Relaxed structures: InAs0.9375P0.0625/In0.5Al0.5As on InAs0.5P0.5(001)

Each layer is strained to the substrate's lattice, and an alloy is one quasirandom cell.

A superlattice of the two layers (Al12As47In36P), relaxed in r2SCAN:
96
Lattice="8.4655 0 0 0 8.4655 0 0 0 35.7398" pbc="T T T"
In 8.45 4.252 0.75
In 8.452 8.446 0.745
In 4.247 4.259 0.792
In 4.248 8.439 0.752
As 2.104 4.25 2.3
As 6.362 4.235 2.333
As 2.114 8.447 2.283
As 6.353 8.463 2.317
In 2.11 2.112 3.833
In 6.358 2.112 3.866
In 2.111 6.353 3.861
In 6.355 6.353 3.87
As 0.01 2.113 5.417
As 4.225 2.115 5.392
As 4.231 6.35 5.403
As 0.003 6.351 5.415
In 4.231 0.002 6.947
In 4.231 4.23 6.946
In 0.003 4.239 6.965
In 0.004 8.459 6.968
As 2.125 4.243 8.508
As 6.342 4.242 8.504
As 2.125 8.454 8.506
As 6.342 8.455 8.502
In 2.117 2.114 10.034
In 6.349 2.114 10.033
In 2.158 6.351 10.074
In 6.309 6.351 10.074
As 0.001 2.113 11.581
As 4.232 2.107 11.574
As 0.002 6.352 11.582
P 4.232 6.356 11.573
In 0.003 0 13.135
In 0.004 4.232 13.125
In 4.23 4.273 13.056
In 4.23 8.423 13.088
As 2.145 4.228 14.64
As 6.322 4.236 14.625
As 2.13 0.003 14.672
As 6.336 8.461 14.658
In 2.151 2.13 16.221
In 6.316 2.13 16.186
In 2.139 6.335 16.194
In 6.327 6.334 16.187
As 8.447 2.209 17.72
As 8.463 6.255 17.702
As 4.254 2.112 17.82
As 4.235 6.353 17.784
Al 4.249 4.25 19.109
Al 8.446 4.246 19.107
Al 4.25 8.447 19.13
In 8.44 8.455 19.151
As 2.117 4.231 20.388
As 2.23 0.005 20.519
As 6.345 4.324 20.469
As 6.226 8.375 20.602
In 2.159 2.159 22.006
In 6.31 2.156 22.002
In 2.155 6.31 21.997
Al 6.314 6.311 21.967
As 8.351 6.345 23.354
As 0 2.115 23.485
As 4.355 6.231 23.475
As 4.236 2.224 23.608
Al 4.268 4.268 24.971
In 8.424 4.271 24.967
In 4.271 8.424 24.97
In 8.423 8.422 24.966
As 2.222 4.35 26.347
As 6.235 4.236 26.467
As 2.114 8.358 26.464
As 6.347 0.001 26.583
In 2.154 2.156 27.834
Al 6.315 2.152 27.844
Al 2.151 6.316 27.825
Al 6.317 6.318 27.836
As 0 6.228 29.095
As 8.357 2.232 29.21
As 4.235 6.346 29.218
As 4.347 2.119 29.334
Al 4.265 4.268 30.608
Al 8.431 4.268 30.592
Al 4.267 8.43 30.606
In 8.427 8.427 30.568
As 2.208 0 31.94
As 2.112 4.238 31.859
As 6.35 4.354 31.986
As 6.253 8.352 32.068
In 2.135 2.142 33.448
In 6.333 2.141 33.456
In 2.127 6.329 33.456
Al 6.339 6.332 33.485
As 4.328 6.33 34.92
As 8.371 6.347 34.891
As 0.004 2.118 34.968
As 4.231 2.133 35.01
